Relaxed structures from a DFT study of a Si vacancy near the interface of pseudomorphic Si0.75Ge0.25 on Si(001)

They can include metastable forms and reference structures, such as a clean host or a free molecule. Learned potentials proposed many of the starting structures, and made any amorphous part.

A periodic cell (Ge30Si209, charge -1, net moment 1 μB), relaxed in HSE06:
239
Lattice="12.174 0 0 0 12.174 0 0 0 32.9198" pbc="T T T"
Si 7.915 0.599 0.688
Si 11.564 1.855 0.691
Si 3.038 3.029 0.711
Si 6.68 4.287 0.692
Ge 10.344 5.474 0.718
Si 1.829 6.681 0.71
Si 5.468 7.924 0.708
Ge 9.12 9.135 0.715
Ge 0.63 10.305 0.689
Si 4.271 11.562 0.716
Ge 0.013 0.024 2.086
Si 3.66 1.212 2.082
Ge 7.311 2.443 2.088
Si 10.97 3.63 2.109
Si 2.406 4.846 2.063
Si 6.106 6.109 2.059
Si 9.752 7.311 2.125
Si 1.231 8.475 2.11
Si 4.856 9.736 2.091
Si 8.471 10.979 2.091
Ge 4.247 5.494 3.445
Si 7.913 6.709 3.443
Si 1.864 0.606 3.468
Si 5.468 1.794 3.466
Si 9.168 3.026 3.485
Si 0.605 4.27 3.465
Si 11.582 7.894 3.482
Si 3.037 9.133 3.471
Si 6.67 10.349 3.465
Ge 10.309 11.568 3.502
Si 6.088 -0.001 4.842
Si 3.61 7.319 4.849
Si 7.3 8.515 4.798
Si 10.981 9.711 4.839
Si 2.463 10.972 4.83
Si 9.723 1.24 4.905
Ge 1.206 2.425 4.877
Ge 4.865 3.621 4.888
Ge 8.535 4.876 4.862
Si 0.007 6.075 4.858
Si 7.888 0.63 6.228
Si 1.818 6.682 6.232
Ge 5.482 7.882 6.213
Ge 9.144 9.077 6.213
Ge 0.624 10.37 6.246
Si 4.257 11.62 6.201
Si 11.536 1.816 6.291
Si 3.021 3.044 6.297
Si 6.707 4.247 6.27
Si 10.393 5.458 6.258
Si 3.656 1.222 7.631
Si 7.305 2.426 7.619
Si 2.415 4.877 7.63
Si 6.081 6.047 7.632
Si 9.738 7.241 7.624
Si 1.217 8.495 7.604
Ge 4.881 9.794 7.599
Ge 8.538 10.968 7.633
Si 0 0.026 7.682
Si 10.96 3.645 7.653
Si 1.844 0.636 9.023
Si 5.481 1.854 8.983
Si 9.12 3.024 8.997
Si 0.607 4.269 9.027
Si 4.249 5.434 8.983
Si 7.92 6.643 8.967
Ge 11.565 7.906 9.03
Ge 3.023 9.137 9.017
Si 6.702 10.344 9.016
Si 10.369 11.564 9.06
Si 8.443 4.822 10.347
Ge 6.117 0.027 10.386
Si 9.728 1.221 10.386
Si 1.285 2.476 10.394
Si 4.924 3.662 10.377
Si 0.026 6.072 10.435
Ge 3.716 7.266 10.425
Ge 7.254 8.463 10.383
Si 10.924 9.735 10.45
Si 2.379 10.975 10.395
Ge 10.263 5.516 11.741
Si 7.929 0.692 11.807
Ge 11.602 1.814 11.758
Si 3.118 3.078 11.77
Si 6.606 4.538 11.782
Si 1.858 6.662 11.808
Si 9.064 9.138 11.792
Si 0.595 10.324 11.784
Ge 4.244 11.514 11.786
Si 5.611 7.522 11.878
Si 3.652 1.23 13.145
Si 7.31 2.616 13.061
Si 1.165 8.479 13.137
Ge 4.897 9.537 13.124
Si 8.485 10.986 13.149
Ge 11.037 3.711 13.188
Si 2.745 4.956 13.181
Si 9.388 7.249 13.168
Si 0.009 12.133 13.166
Si 1.847 0.577 14.505
Ge 5.522 1.876 14.511
Si 9.109 3.119 14.517
Si 0.814 4.32 14.498
Si 7.411 6.56 14.546
Ge 11.386 7.888 14.48
Si 2.997 9.071 14.54
Si 6.684 10.328 14.539
Si 10.329 11.554 14.504
Si 4.739 5.656 14.551
Ge 9.707 1.24 15.881
Ge 1.258 2.437 15.896
Si 4.927 3.728 15.919
Si 8.452 4.903 15.901
Ge 0.019 6.075 15.907
Si 3.703 7.298 15.916
Si 7.255 8.497 15.908
Si 10.911 9.757 15.902
Si 2.435 10.931 15.878
Si 6.081 12.159 15.893
Si 0.597 10.349 17.241
Si 7.876 0.589 17.286
Si 11.559 1.843 17.279
Si 3.1 3.085 17.276
Si 6.716 4.24 17.332
Si 10.307 5.471 17.261
Si 1.872 6.705 17.285
Si 5.461 7.965 17.322
Si 9.104 9.108 17.259
Si 4.249 11.569 17.254
Si 12.17 0.002 18.618
Si 3.667 1.23 18.621
Si 10.934 3.657 18.635
Si 2.441 4.878 18.65
Si 6.087 6.102 18.644
Si 9.741 7.302 18.63
Si 1.229 8.538 18.622
Si 8.506 10.939 18.632
Si 7.305 2.409 18.671
Si 4.856 9.778 18.669
Si 1.827 0.621 19.976
Si 5.473 1.818 20.017
Si 9.132 3.031 20.015
Si 0.598 4.268 19.99
Si 4.265 5.489 20.01
Si 7.915 6.701 20.002
Si 11.574 7.915 19.983
Si 3.031 9.152 20.011
Si 6.692 10.358 20.017
Si 10.343 11.559 19.982
Si 1.211 2.438 21.348
Si 10.957 9.739 21.35
Si 6.087 0.003 21.381
Si 9.744 1.205 21.364
Si 4.867 3.655 21.365
Si 8.52 4.87 21.361
Si 0 6.093 21.354
Si 3.648 7.317 21.363
Si 7.303 8.524 21.366
Si 2.426 10.977 21.363
Si 7.917 0.61 22.731
Si 11.568 1.823 22.72
Si 3.035 3.047 22.717
Si 6.695 4.262 22.724
Si 10.348 5.481 22.718
Si 1.823 6.701 22.721
Si 5.476 7.917 22.724
Si 9.133 9.134 22.72
Si 0.602 10.357 22.719
Si 4.255 11.569 22.729
Si 12.171 0.003 24.088
Si 3.647 1.224 24.084
Si 7.307 2.437 24.087
Si 10.957 3.653 24.079
Si 2.43 4.873 24.08
Si 6.085 6.089 24.083
Si 9.739 7.306 24.081
Si 1.213 8.528 24.08
Si 4.866 9.741 24.086
Si 8.523 10.956 24.088
Si 1.824 0.613 25.446
Si 5.476 1.828 25.442
Si 9.132 3.046 25.445
Si 0.606 4.264 25.443
Si 4.258 5.478 25.441
Si 7.913 6.696 25.442
Si 11.563 7.916 25.444
Si 3.039 9.133 25.443
Si 6.694 10.348 25.445
Si 10.346 11.569 25.451
Si 6.083 0.001 26.804
Si 9.738 1.221 26.811
Si 1.216 2.439 26.807
Si 4.868 3.653 26.803
Si 8.519 4.869 26.806
Si 12.171 6.089 26.806
Si 3.649 7.305 26.8
Si 7.305 8.521 26.804
Si 10.956 9.741 26.808
Si 2.434 10.96 26.805
Si 7.907 0.61 28.167
Si 11.566 1.831 28.171
Si 3.045 3.046 28.166
Si 6.691 4.259 28.166
Si 10.344 5.476 28.166
Si 1.826 6.698 28.164
Si 5.477 7.909 28.159
Si 9.129 9.133 28.168
Si 0.61 10.35 28.166
Si 4.258 11.567 28.168
Si 0.004 0.002 29.526
Si 3.652 1.221 29.531
Si 7.297 2.433 29.531
Si 10.955 3.655 29.536
Si 2.436 4.873 29.526
Si 6.077 6.084 29.525
Si 9.732 7.301 29.524
Si 1.221 8.524 29.527
Si 4.872 9.734 29.519
Si 8.519 10.96 29.529
Si 1.828 0.609 30.892
Si 5.474 1.827 30.901
Si 9.123 3.04 30.891
Si 0.616 4.265 30.89
Si 4.256 5.479 30.897
Si 7.901 6.696 30.882
Si 11.563 7.907 30.875
Si 3.054 9.123 30.887
Si 6.69 10.349 30.886
Si 10.351 11.574 30.883
Si 8.494 4.867 32.238
Si 0.019 6.097 32.245
Si 7.273 8.514 32.242
Si 10.952 9.734 32.218
Si 2.475 10.959 32.238
Si 9.742 1.218 32.258
Si 1.22 2.437 32.253
Si 4.857 3.653 32.264
Si 3.649 7.302 32.267
Si 6.086 12.17 32.258

A periodic cell (Ge30Si209, charge -2), relaxed in HSE06:
239
Lattice="12.174 0 0 0 12.174 0 0 0 32.9198" pbc="T T T"
Si 7.927 0.583 0.703
Si 11.574 1.842 0.705
Si 3.048 3.016 0.721
Si 6.687 4.272 0.704
Ge 10.349 5.46 0.73
Si 1.837 6.672 0.717
Si 5.475 7.913 0.716
Ge 9.127 9.123 0.726
Ge 0.637 10.295 0.699
Si 4.278 11.552 0.724
Ge 0.026 0.01 2.106
Si 3.671 1.197 2.098
Ge 7.319 2.424 2.107
Si 10.976 3.613 2.127
Si 2.418 4.835 2.07
Si 6.114 6.095 2.069
Si 9.758 7.296 2.138
Si 1.241 8.465 2.122
Si 4.866 9.724 2.101
Si 8.487 10.963 2.113
Si 1.883 0.581 3.492
Si 5.479 1.766 3.492
Si 9.175 2.998 3.51
Si 0.619 4.256 3.473
Ge 4.259 5.476 3.459
Si 7.92 6.688 3.458
Si 11.594 7.877 3.494
Si 3.052 9.114 3.485
Si 6.681 10.329 3.482
Ge 10.331 11.541 3.531
Si 7.305 8.493 4.814
Si 9.727 1.206 4.938
Ge 1.221 2.41 4.885
Ge 4.88 3.601 4.904
Ge 8.541 4.852 4.881
Si 0.023 6.058 4.869
Si 3.628 7.301 4.866
Si 11.011 9.682 4.873
Si 2.49 10.945 4.859
Si 6.098 12.142 4.877
Si 1.836 6.66 6.247
Ge 5.495 7.855 6.243
Ge 9.152 9.061 6.223
Si 7.893 0.584 6.276
Si 11.553 1.796 6.299
Si 3.037 3.018 6.311
Si 6.715 4.228 6.3
Si 10.405 5.443 6.264
Ge 0.671 10.318 6.29
Si 4.284 11.561 6.255
Si 3.671 1.189 7.643
Si 7.307 2.4 7.648
Si 2.438 4.854 7.638
Si 9.742 7.226 7.623
Si 0.025 0 7.677
Si 10.968 3.628 7.657
Si 6.095 6.024 7.669
Si 1.293 8.447 7.676
Ge 4.913 9.735 7.686
Ge 8.522 10.906 7.693
Si 1.868 0.577 9.03
Si 5.488 1.791 9.015
Si 9.128 3.021 9.011
Si 0.622 4.247 9.018
Si 4.25 5.422 9.015
Si 7.927 6.679 8.989
Ge 11.567 7.904 9.015
Si 10.387 11.561 9.044
Si 6.74 10.194 9.145
Ge 3.121 8.992 9.166
Si 8.456 4.849 10.333
Si 9.727 1.208 10.376
Si 1.272 2.426 10.371
Si 4.88 3.614 10.371
Si 0.018 6.063 10.398
Si 10.967 9.758 10.427
Si 2.436 10.918 10.414
Ge 6.129 12.123 10.406
Ge 7.171 8.288 10.627
Ge 3.912 7.12 10.69
Ge 11.586 1.805 11.749
Si 6.584 4.524 11.722
Ge 10.277 5.546 11.725
Si 9.11 9.197 11.739
Si 7.919 0.712 11.797
Si 3.069 3.013 11.765
Si 1.818 6.64 11.775
Si 0.628 10.324 11.778
Ge 4.297 11.383 11.835
Si 5.809 6.758 12.661
Si 3.642 1.156 13.129
Si 7.256 2.626 13.064
Si 9.668 7.404 13.131
Si 1.261 8.503 13.127
Si 8.5 11.015 13.14
Ge 10.93 3.692 13.158
Si 2.434 4.847 13.151
Ge 5.002 9.353 13.191
Si 0.009 12.132 13.156
Si 4.3 5.664 14.342
Si 7.719 6.844 14.324
Si 1.827 0.586 14.505
Ge 5.465 1.9 14.492
Si 9.038 3.144 14.499
Si 0.624 4.272 14.51
Ge 11.544 7.972 14.49
Si 6.697 10.4 14.542
Si 10.329 11.587 14.497
Si 3.031 9.134 14.554
Si 4.86 3.825 15.79
Si 8.41 5.021 15.769
Si 6.074 0.04 15.889
Ge 9.685 1.276 15.867
Ge 1.216 2.438 15.896
Ge 12.171 6.099 15.91
Si 3.615 7.313 15.89
Si 7.315 8.577 15.877
Si 10.932 9.803 15.906
Si 2.418 10.963 15.889
Si 3.086 3.136 17.218
Si 6.669 4.339 17.204
Si 10.249 5.521 17.209
Si 5.465 7.958 17.219
Si 4.243 11.603 17.239
Si 7.862 0.64 17.279
Si 11.529 1.866 17.283
Si 1.837 6.728 17.299
Si 9.118 9.163 17.264
Si 0.59 10.395 17.26
Si 12.148 0.038 18.63
Si 3.655 1.281 18.582
Si 7.276 2.503 18.59
Si 10.9 3.709 18.599
Si 2.425 4.898 18.637
Si 6.068 6.14 18.601
Si 9.725 7.337 18.618
Si 1.202 8.565 18.625
Si 4.855 9.774 18.602
Si 8.501 10.988 18.626
Si 1.822 0.664 19.957
Si 5.467 1.871 19.969
Si 9.098 3.08 19.976
Si 0.573 4.297 19.966
Si 4.256 5.516 19.983
Si 7.894 6.731 19.977
Si 11.552 7.94 19.982
Si 3.034 9.172 19.977
Si 6.675 10.376 19.981
Si 10.326 11.595 19.991
Si 6.074 0.038 21.334
Si 9.716 1.252 21.342
Si 1.192 2.472 21.332
Si 4.858 3.687 21.344
Si 8.504 4.905 21.343
Si 12.163 6.117 21.345
Si 3.641 7.341 21.343
Si 7.288 8.552 21.346
Si 10.94 9.765 21.346
Si 2.427 11.005 21.33
Si 7.898 0.633 22.707
Si 11.549 1.852 22.703
Si 3.025 3.076 22.698
Si 6.685 4.286 22.711
Si 10.336 5.503 22.706
Si 1.818 6.723 22.706
Si 5.466 7.939 22.71
Si 9.117 9.154 22.711
Si 0.601 10.38 22.697
Si 4.251 11.6 22.701
Si 12.161 0.024 24.067
Si 3.637 1.247 24.065
Si 7.294 2.457 24.073
Si 10.946 3.675 24.071
Si 2.425 4.895 24.07
Si 6.077 6.111 24.074
Si 9.73 7.325 24.073
Si 1.209 8.551 24.066
Si 4.86 9.769 24.067
Si 8.511 10.98 24.073
Si 1.816 0.629 25.431
Si 5.467 1.844 25.432
Si 9.123 3.057 25.436
Si 0.601 4.28 25.434
Si 4.254 5.494 25.435
Si 7.908 6.709 25.437
Si 11.56 7.932 25.433
Si 3.037 9.152 25.431
Si 6.686 10.365 25.435
Si 10.34 11.583 25.436
Si 6.077 0.015 26.798
Si 9.735 1.232 26.803
Si 1.212 2.452 26.8
Si 4.864 3.666 26.799
Si 8.514 4.879 26.801
Si 12.168 6.104 26.8
Si 3.646 7.322 26.794
Si 7.3 8.535 26.798
Si 10.951 9.754 26.8
Si 2.429 10.975 26.796
Si 7.906 0.615 28.162
Si 11.565 1.837 28.167
Si 3.043 3.052 28.164
Si 6.69 4.263 28.166
Si 10.343 5.481 28.163
Si 1.826 6.706 28.161
Si 5.476 7.917 28.157
Si 9.127 9.139 28.164
Si 0.608 10.357 28.161
Si 4.255 11.574 28.164
Si 0.005 0.007 29.526
Si 3.653 1.226 29.532
Si 7.3 2.435 29.532
Si 10.957 3.658 29.537
Si 2.437 4.878 29.526
Si 6.078 6.088 29.526
Si 9.732 7.305 29.523
Si 1.22 8.53 29.526
Si 4.872 9.74 29.518
Si 8.52 10.964 29.529
Si 1.831 0.607 30.895
Si 5.479 1.822 30.905
Si 9.128 3.036 30.896
Si 0.62 4.262 30.894
Si 4.259 5.476 30.901
Si 7.904 6.692 30.886
Si 11.565 7.904 30.879
Si 3.057 9.123 30.889
Si 6.693 10.346 30.889
Si 10.354 11.571 30.887
Si 8.497 4.86 32.246
Si 7.278 8.51 32.247
Si 10.956 9.73 32.224
Si 2.48 10.956 32.244
Si 9.749 1.212 32.268
Si 1.226 2.433 32.261
Si 4.863 3.646 32.271
Si 0.022 6.092 32.253
Si 3.654 7.3 32.271
Si 6.094 12.164 32.267

A periodic cell (Ge30Si209, charge -1, net moment 1 μB), relaxed in HSE06:
239
Lattice="12.174 0 0 0 12.174 0 0 0 32.9198" pbc="T T T"
Si 7.915 0.607 0.682
Si 11.564 1.862 0.683
Si 3.038 3.038 0.705
Si 6.681 4.296 0.685
Ge 10.345 5.482 0.711
Si 1.831 6.691 0.705
Si 5.469 7.934 0.705
Ge 9.12 9.144 0.711
Ge 0.628 10.315 0.686
Si 4.268 11.572 0.712
Ge 0.011 0.036 2.083
Si 3.657 1.223 2.078
Ge 7.314 2.452 2.082
Si 10.972 3.637 2.1
Si 2.407 4.855 2.058
Si 6.107 6.116 2.053
Si 9.751 7.317 2.119
Si 1.233 8.486 2.106
Si 4.856 9.748 2.087
Si 8.47 10.99 2.088
Ge 4.248 5.503 3.439
Si 7.913 6.715 3.438
Si 1.86 0.621 3.467
Si 5.469 1.803 3.457
Si 9.172 3.033 3.478
Si 0.604 4.278 3.458
Si 11.583 7.9 3.472
Si 3.039 9.147 3.468
Si 6.67 10.361 3.462
Ge 10.307 11.58 3.5
Si 6.091 0.015 4.84
Si 0.001 6.08 4.849
Si 3.611 7.33 4.841
Si 7.296 8.522 4.789
Si 10.984 9.718 4.825
Si 2.468 10.99 4.827
Si 9.724 1.253 4.908
Ge 1.205 2.441 4.881
Ge 4.867 3.627 4.879
Ge 8.536 4.878 4.857
Si 7.887 0.649 6.231
Si 1.814 6.687 6.215
Ge 5.48 7.894 6.21
Ge 9.146 9.086 6.195
Ge 0.626 10.375 6.232
Si 4.263 11.636 6.202
Si 11.534 1.833 6.299
Si 3.027 3.059 6.295
Si 6.707 4.249 6.263
Si 10.386 5.471 6.256
Si 3.662 1.24 7.637
Si 7.298 2.441 7.638
Si 2.429 4.896 7.623
Si 6.08 6.044 7.616
Si 9.72 7.257 7.618
Si 1.217 8.497 7.585
Ge 4.876 9.808 7.597
Ge 8.539 10.973 7.612
Si 0.008 0.028 7.67
Si 10.952 3.667 7.664
Si 1.858 0.61 9.018
Si 5.477 1.863 9.018
Si 9.104 3.065 9.023
Si 0.625 4.277 9.012
Si 4.248 5.493 8.986
Si 7.882 6.71 8.963
Ge 11.555 7.923 9.003
Ge 3.035 9.075 9.009
Si 6.725 10.315 9.004
Si 10.365 11.581 9.036
Si 9.714 1.232 10.373
Si 1.271 2.45 10.363
Si 4.869 3.699 10.38
Si 8.463 4.918 10.351
Si 0.089 6.107 10.395
Ge 7.027 8.416 10.441
Si 10.895 9.75 10.422
Si 2.396 10.923 10.375
Ge 6.113 12.163 10.377
Ge 3.991 7.353 10.495
Ge 11.591 1.805 11.742
Ge 10.331 5.563 11.721
Si 1.957 6.689 11.736
Si 8.995 9.167 11.724
Si 7.907 0.714 11.791
Si 3.087 2.991 11.761
Si 6.601 4.543 11.766
Si 0.594 10.31 11.759
Ge 4.305 11.3 11.787
Si 3.663 1.099 13.114
Si 7.265 2.619 13.092
Si 2.476 4.849 13.128
Si 9.661 7.394 13.122
Si 1.271 8.49 13.104
Si 8.495 11.007 13.132
Si 0.012 12.12 13.145
Ge 10.95 3.691 13.155
Si 5.935 6.514 13.162
Ge 5.043 9.231 13.199
Si 1.842 0.552 14.492
Ge 5.474 1.843 14.497
Si 9.071 3.115 14.511
Si 0.656 4.272 14.495
Si 4.254 5.535 14.522
Si 7.868 6.773 14.519
Ge 11.552 7.958 14.476
Si 6.734 10.327 14.547
Si 10.34 11.56 14.489
Si 3.043 9.063 14.55
Ge 9.703 1.24 15.87
Ge 1.238 2.418 15.88
Si 4.872 3.705 15.887
Si 8.482 4.926 15.877
Ge 0.008 6.083 15.907
Si 10.952 9.783 15.903
Si 2.454 10.929 15.876
Si 6.079 12.153 15.889
Si 3.612 7.285 15.954
Si 7.351 8.557 15.95
Si 7.876 0.596 17.275
Si 11.553 1.838 17.276
Si 3.074 3.073 17.271
Si 6.689 4.285 17.259
Si 10.307 5.482 17.267
Si 1.826 6.7 17.334
Si 5.48 7.929 17.259
Si 9.163 9.149 17.302
Si 0.618 10.363 17.251
Si 4.255 11.567 17.253
Si 0 0.011 18.624
Si 3.661 1.229 18.618
Si 7.293 2.446 18.618
Si 10.94 3.662 18.63
Si 6.082 6.106 18.63
Si 9.749 7.311 18.646
Si 1.208 8.547 18.645
Si 4.867 9.749 18.628
Si 8.523 10.969 18.648
Si 2.431 4.866 18.66
Si 1.827 0.627 19.982
Si 5.477 1.837 19.991
Si 9.119 3.046 19.99
Si 0.594 4.265 20
Si 4.263 5.49 20.002
Si 7.91 6.708 19.994
Si 11.567 7.923 20.009
Si 3.042 9.149 19.996
Si 6.691 10.355 19.996
Si 10.352 11.579 19.998
Si 6.087 0.011 21.354
Si 9.738 1.228 21.358
Si 1.21 2.441 21.356
Si 4.87 3.661 21.357
Si 8.518 4.877 21.351
Si 0.002 6.095 21.363
Si 3.649 7.319 21.357
Si 7.3 8.531 21.359
Si 10.951 9.751 21.362
Si 2.434 10.976 21.352
Si 7.912 0.615 22.717
Si 11.562 1.835 22.72
Si 3.039 3.055 22.714
Si 6.696 4.268 22.718
Si 10.345 5.486 22.715
Si 1.827 6.706 22.721
Si 5.475 7.923 22.719
Si 9.126 9.141 22.721
Si 0.607 10.362 22.715
Si 4.259 11.58 22.715
Si 12.17 0.01 24.081
Si 3.649 1.23 24.077
Si 7.305 2.442 24.078
Si 10.955 3.663 24.08
Si 2.435 4.879 24.079
Si 6.086 6.095 24.078
Si 9.737 7.312 24.078
Si 1.215 8.535 24.077
Si 4.867 9.752 24.076
Si 8.518 10.966 24.083
Si 1.823 0.622 25.439
Si 5.476 1.835 25.437
Si 9.129 3.05 25.44
Si 0.608 4.273 25.44
Si 4.261 5.486 25.439
Si 7.912 6.703 25.439
Si 11.563 7.923 25.438
Si 3.042 9.143 25.437
Si 6.691 10.357 25.44
Si 10.345 11.575 25.444
Si 6.082 0.009 26.8
Si 9.738 1.227 26.806
Si 1.216 2.448 26.802
Si 4.869 3.66 26.799
Si 8.518 4.875 26.801
Si 12.172 6.098 26.802
Si 3.651 7.315 26.795
Si 7.304 8.529 26.799
Si 10.955 9.748 26.802
Si 2.434 10.969 26.799
Si 7.907 0.617 28.162
Si 11.566 1.839 28.165
Si 3.045 3.055 28.161
Si 6.692 4.266 28.163
Si 10.344 5.483 28.161
Si 1.827 6.708 28.159
Si 5.477 7.919 28.155
Si 9.128 9.14 28.163
Si 0.61 10.358 28.159
Si 4.257 11.576 28.163
Si 0.004 0.01 29.52
Si 3.652 1.23 29.526
Si 7.298 2.44 29.526
Si 10.956 3.663 29.531
Si 2.437 4.883 29.52
Si 6.078 6.093 29.52
Si 9.732 7.309 29.518
Si 1.221 8.534 29.521
Si 4.871 9.744 29.515
Si 8.519 10.968 29.524
Si 1.828 0.617 30.886
Si 5.474 1.835 30.896
Si 9.123 3.048 30.885
Si 0.617 4.274 30.884
Si 4.256 5.488 30.893
Si 7.901 6.705 30.877
Si 11.563 7.916 30.87
Si 3.054 9.133 30.883
Si 6.689 10.358 30.882
Si 10.35 11.581 30.878
Si 1.221 2.446 32.246
Si 8.495 4.875 32.232
Si 0.021 6.107 32.239
Si 7.273 8.524 32.237
Si 10.952 9.743 32.213
Si 2.474 10.968 32.234
Si 6.085 0.005 32.254
Si 9.742 1.226 32.252
Si 4.857 3.661 32.259
Si 3.651 7.312 32.262
